Relaxed structures: Fm-3m Cu(110) on P213 PtAl(110)

4 cells of Cu(110) on 1 of PtAl(110), with [1-10] along [001]; the film is strained by −3.5% and −3.5% in the plane and +3.7% along its normal. The learned potential PET-MAD placed the film on the substrate, for up to three pairs of terminations. DFT then relaxed up to 6 Å on each side of the interface, with the rest of the substrate held and the rest of the film rigid, and the same atoms of each slab alone.

The interface (16 Al, 40 Cu and 16 Pt atoms), relaxed in r2SCAN+rVV10:
72
Lattice="4.8691 0 0 0 6.886 0 0 0 40.32" pbc="T T F"
Pt 2.029 5.032 7.275
Al 4.446 4.476 7.707
Pt 2.906 2.414 7.825
Al 0.444 1.681 8.273
Al 2.919 0.04 8.615
Pt 0.426 6.256 9.346
Al 1.976 4.077 9.503
Pt 4.441 3.443 10.139
Pt 1.951 1.698 10.502
Al 4.391 1.06 11.117
Pt 2.896 5.829 11.104
Al 0.472 5.186 11.789
Al 2.895 3.44 12.211
Al 1.976 0.648 12.855
Pt 0.463 2.789 12.855
Pt 4.407 0 13.509
Pt 1.972 5.165 13.923
Pt 2.897 2.376 14.577
Al 4.411 4.516 14.577
Al 0.462 1.717 15.224
Al 2.904 6.879 15.651
Al 1.956 4.079 16.295
Pt 0.47 6.226 16.291
Pt 4.381 3.425 16.922
Pt 1.972 1.709 17.363
Al 4.395 1.057 17.999
Pt 2.897 5.778 18.015
Al 0.485 5.129 18.683
Al 2.843 3.453 19.112
Pt 0.449 2.809 19.628
Al 1.987 0.493 19.742
Pt 4.438 6.824 20.293
Cu 3.673 4.62 21.188
Cu 1.254 4.882 21.221
Cu 3.425 2.041 21.312
Cu 1.06 1.632 21.736
Cu 2.507 6.648 22.475
Cu 0.043 6.608 22.788
Cu 2.369 3.412 22.912
Cu 4.843 3.419 22.893
Cu 3.651 1.524 23.952
Cu 1.231 1.536 24.128
Cu 3.63 5.097 24.14
Cu 1.232 5.104 24.177
Cu 2.441 3.291 25.404
Cu 4.865 3.293 25.384
Cu 2.448 6.792 25.431
Cu 4.863 6.786 25.433
Cu 3.654 1.609 26.743
Cu 1.218 5.034 26.743
Cu 3.654 5.032 26.738
Cu 1.219 1.602 26.757
Cu 0.001 3.321 28.055
Cu 2.435 3.321 28.055
Cu 0.001 6.764 28.055
Cu 2.435 6.764 28.055
Cu 1.218 1.599 29.34
Cu 3.653 1.599 29.34
Cu 1.218 5.042 29.34
Cu 3.653 5.042 29.34
Cu 0.004 3.321 30.622
Cu 2.438 3.321 30.622
Cu 0.004 6.763 30.622
Cu 2.438 6.763 30.622
Cu 1.221 1.598 31.944
Cu 3.655 1.598 31.944
Cu 1.221 5.041 31.944
Cu 3.655 5.041 31.944
Cu 0.004 3.32 33.157
Cu 2.438 3.32 33.157
Cu 0.004 6.763 33.157
Cu 2.438 6.763 33.157

The slab of P213 PtAl(110) alone (16 Al and 16 Pt atoms), relaxed in r2SCAN+rVV10:
32
Lattice="4.8691 0 0 0 6.886 0 0 0 25.92" pbc="T T F"
Pt 2.029 5.032 6.516
Al 4.446 4.476 6.948
Pt 2.906 2.414 7.066
Al 0.444 1.681 7.514
Al 2.919 0.04 7.856
Pt 0.426 6.256 8.587
Al 1.976 4.077 8.745
Pt 4.441 3.443 9.38
Pt 1.951 1.698 9.743
Pt 2.896 5.829 10.345
Al 4.391 1.06 10.358
Al 0.472 5.186 11.03
Al 2.895 3.44 11.452
Al 1.976 0.648 12.096
Pt 0.463 2.789 12.096
Pt 4.407 0 12.751
Pt 1.972 5.165 13.164
Pt 2.897 2.376 13.818
Al 4.411 4.516 13.818
Al 0.459 1.716 14.458
Al 2.893 6.864 14.909
Al 1.964 4.105 15.56
Pt 0.45 6.218 15.574
Pt 4.378 3.46 16.159
Pt 2.008 1.739 16.545
Al 4.402 1.083 17.182
Pt 2.843 5.79 17.347
Al 0.478 5.118 18.037
Al 2.897 3.469 18.45
Pt 0.472 2.76 18.812
Al 2.012 0.721 18.974
Pt 4.475 0.102 19.402

The strained slab of Fm-3m Cu(110) alone (40 Cu atoms), relaxed in r2SCAN+rVV10:
40
Lattice="4.8691 0 0 0 6.886 0 0 0 25.6" pbc="T T F"
Cu 1.204 1.596 6.962
Cu 3.638 1.596 6.962
Cu 1.204 5.038 6.962
Cu 3.638 5.038 6.962
Cu 2.421 3.317 8.185
Cu 4.855 3.317 8.185
Cu 2.421 6.76 8.184
Cu 4.855 6.76 8.184
Cu 1.203 1.595 9.507
Cu 3.638 1.595 9.507
Cu 1.203 5.039 9.507
Cu 3.638 5.039 9.507
Cu 2.42 3.317 10.803
Cu 4.855 3.317 10.803
Cu 2.42 6.76 10.803
Cu 4.855 6.76 10.803
Cu 1.202 1.596 12.14
Cu 3.637 1.596 12.14
Cu 1.202 5.039 12.14
Cu 3.637 5.038 12.14
Cu 2.419 3.317 13.443
Cu 4.854 3.317 13.443
Cu 2.419 6.76 13.443
Cu 4.854 6.76 13.443
Cu 1.202 1.596 14.727
Cu 3.637 1.596 14.727
Cu 1.202 5.039 14.727
Cu 3.637 5.039 14.727
Cu 2.422 3.317 16.01
Cu 4.857 3.317 16.01
Cu 2.422 6.76 16.01
Cu 4.857 6.76 16.01
Cu 1.205 1.594 17.331
Cu 3.639 1.594 17.331
Cu 1.205 5.037 17.331
Cu 3.639 5.037 17.331
Cu 2.422 3.316 18.545
Cu 4.857 3.316 18.545
Cu 2.422 6.759 18.545
Cu 4.857 6.759 18.545

The interface (16 Al, 40 Cu and 16 Pt atoms), relaxed in r2SCAN+rVV10:
72
Lattice="4.8691 0 0 0 6.886 0 0 0 40.32" pbc="T T F"
Al 2.973 6.801 7.295
Al 1.927 4.067 7.843
Pt 0.542 6.176 7.82
Pt 4.331 3.518 8.439
Pt 1.967 1.733 8.692
Al 4.431 1.143 9.349
Pt 2.909 5.836 9.604
Al 0.453 5.156 10.157
Al 2.903 3.401 10.529
Al 1.956 0.667 11.176
Pt 0.482 2.771 11.201
Pt 4.402 0.015 11.848
Pt 1.965 5.157 12.277
Pt 2.897 2.376 12.906
Al 4.411 4.516 12.906
Al 0.458 1.722 13.554
Al 2.893 0 13.98
Al 1.976 4.091 14.628
Pt 0.463 6.232 14.628
Pt 4.402 3.448 15.271
Pt 1.959 1.712 15.698
Al 4.394 1.077 16.332
Pt 2.912 5.821 16.342
Al 0.478 5.188 16.996
Al 2.885 3.44 17.407
Pt 0.449 2.806 18.003
Al 1.961 0.619 18.1
Pt 4.398 0.021 18.729
Pt 1.973 5.178 19.114
Pt 2.847 2.342 19.725
Al 4.406 4.601 19.697
Al 0.404 1.825 20.336
Cu 1.187 6.567 21.181
Cu 3.602 6.829 21.235
Cu 1.37 3.839 21.372
Cu 3.789 3.557 21.772
Cu 2.352 1.668 22.507
Cu 4.834 1.636 22.748
Cu 0.024 5.335 22.885
Cu 2.477 5.333 22.897
Cu 1.208 3.452 23.967
Cu 1.222 0.127 24.145
Cu 3.632 0.131 24.143
Cu 3.632 3.461 24.136
Cu 2.418 1.819 25.415
Cu 4.866 1.815 25.425
Cu 2.413 5.213 25.4
Cu 4.856 5.218 25.398
Cu 1.208 0.064 26.725
Cu 3.637 0.068 26.728
Cu 1.205 3.521 26.731
Cu 3.639 3.522 26.748
Cu 2.422 1.794 28.044
Cu 4.857 1.794 28.044
Cu 2.422 5.237 28.044
Cu 4.857 5.237 28.044
Cu 1.206 0.072 29.328
Cu 3.64 0.072 29.328
Cu 1.206 3.515 29.328
Cu 3.64 3.515 29.328
Cu 2.426 1.794 30.611
Cu 4.86 1.794 30.611
Cu 2.426 5.237 30.611
Cu 4.86 5.237 30.611
Cu 1.208 0.071 31.932
Cu 3.643 0.071 31.932
Cu 1.208 3.514 31.932
Cu 3.643 3.514 31.932
Cu 2.426 1.792 33.145
Cu 4.86 1.792 33.145
Cu 2.426 5.236 33.145
Cu 4.86 5.236 33.145

The slab of P213 PtAl(110) alone (16 Al and 16 Pt atoms), relaxed in r2SCAN+rVV10:
32
Lattice="4.8691 0 0 0 6.886 0 0 0 26.88" pbc="T T F"
Al 2.973 6.801 6.97
Al 1.927 4.067 7.519
Pt 0.542 6.176 7.495
Pt 4.331 3.518 8.114
Pt 1.967 1.733 8.367
Al 4.431 1.143 9.024
Pt 2.909 5.836 9.279
Al 0.453 5.156 9.833
Al 2.903 3.401 10.204
Al 1.956 0.667 10.851
Pt 0.482 2.771 10.876
Pt 4.402 0.015 11.523
Pt 1.965 5.157 11.953
Pt 2.897 2.376 12.581
Al 4.411 4.516 12.581
Al 0.458 1.722 13.229
Al 2.893 0 13.655
Al 1.976 4.091 14.303
Pt 0.463 6.232 14.303
Pt 4.402 3.448 14.929
Pt 1.957 1.709 15.383
Al 4.378 1.058 16.038
Pt 2.905 5.831 15.996
Al 0.462 5.204 16.692
Al 2.879 3.467 17.072
Pt 0.463 2.775 17.591
Al 1.983 0.57 17.861
Pt 4.381 6.872 18.476
Pt 1.913 5.098 18.772
Pt 2.954 2.41 19.367
Al 4.363 4.552 19.367
Al 0.542 1.786 19.901

The interface (16 Al, 40 Cu and 16 Pt atoms), relaxed in r2SCAN+rVV10:
72
Lattice="4.8691 0 0 0 6.886 0 0 0 40.32" pbc="T T F"
Al 0.176 1.624 7.291
Al 2.868 6.818 7.611
Pt 0.451 6.193 8.08
Al 1.899 4.099 8.212
Pt 4.299 3.482 8.65
Pt 1.957 1.753 9.171
Al 4.382 1.108 9.916
Pt 2.902 5.826 9.923
Al 0.438 5.159 10.525
Al 2.92 3.44 10.92
Al 1.956 0.656 11.601
Pt 0.471 2.801 11.585
Pt 4.403 0.01 12.256
Pt 1.972 5.165 12.651
Pt 2.897 2.376 13.305
Al 4.411 4.516 13.305
Al 0.458 1.722 13.953
Al 2.893 0 14.378
Al 1.967 4.086 15.025
Pt 0.465 6.235 15.023
Pt 4.399 3.441 15.674
Pt 1.956 1.719 16.087
Al 4.394 1.092 16.717
Pt 2.893 5.8 16.723
Al 0.497 5.143 17.398
Al 2.859 3.433 17.834
Al 1.912 0.576 18.462
Pt 0.445 2.796 18.476
Pt 4.392 0.01 18.991
Pt 1.956 5.163 19.643
Pt 2.93 2.179 20.028
Al 4.361 4.652 19.99
Cu 0.977 0.384 21.106
Cu 0.923 3.313 21.339
Cu 3.394 0.03 21.363
Cu 3.298 3.68 21.867
Cu 2.083 5.457 22.736
Cu 2.154 1.73 22.782
Cu 4.563 1.757 22.756
Cu 4.619 5.391 22.752
Cu 0.946 3.568 23.961
Cu 0.917 0.147 24.14
Cu 3.372 0.116 24.126
Cu 3.383 3.581 24.179
Cu 2.15 1.865 25.393
Cu 4.591 1.866 25.402
Cu 2.145 5.282 25.377
Cu 4.601 5.281 25.398
Cu 0.938 0.132 26.727
Cu 3.37 0.128 26.72
Cu 0.939 3.573 26.716
Cu 3.371 3.577 26.744
Cu 2.154 1.853 28.033
Cu 4.589 1.853 28.033
Cu 2.154 5.296 28.033
Cu 4.589 5.296 28.033
Cu 0.938 0.132 29.318
Cu 3.372 0.132 29.318
Cu 0.938 3.575 29.318
Cu 3.372 3.575 29.318
Cu 2.158 1.853 30.601
Cu 4.592 1.853 30.601
Cu 2.158 5.296 30.601
Cu 4.592 5.296 30.601
Cu 0.94 0.13 31.922
Cu 3.374 0.13 31.922
Cu 0.94 3.573 31.922
Cu 3.374 3.573 31.922
Cu 2.157 1.852 33.135
Cu 4.592 1.852 33.135
Cu 2.157 5.295 33.135
Cu 4.592 5.295 33.135

The slab of P213 PtAl(110) alone (16 Al and 16 Pt atoms), relaxed in r2SCAN+rVV10:
32
Lattice="4.8691 0 0 0 6.886 0 0 0 25.92" pbc="T T F"
Al 0.176 1.624 6.583
Al 2.868 6.818 6.903
Pt 0.451 6.193 7.372
Al 1.899 4.099 7.504
Pt 4.299 3.482 7.942
Pt 1.957 1.753 8.463
Al 4.382 1.108 9.208
Pt 2.902 5.826 9.215
Al 0.438 5.159 9.817
Al 2.92 3.44 10.212
Al 1.956 0.656 10.893
Pt 0.471 2.801 10.877
Pt 4.403 0.01 11.548
Pt 1.972 5.165 11.943
Pt 2.897 2.376 12.597
Al 4.411 4.516 12.597
Al 0.458 1.722 13.245
Al 2.893 0 13.67
Al 1.957 4.08 14.308
Pt 0.462 6.238 14.319
Pt 4.393 3.427 14.957
Pt 1.954 1.699 15.396
Pt 2.881 5.822 15.994
Al 4.387 1.048 16.07
Al 0.459 5.173 16.705
Al 2.837 3.462 17.032
Pt 0.468 2.72 17.707
Al 1.946 0.582 17.939
Pt 4.383 6.878 18.414
Pt 1.953 5.084 18.778
Pt 3.04 2.473 19.197
Al 4.423 4.559 19.369
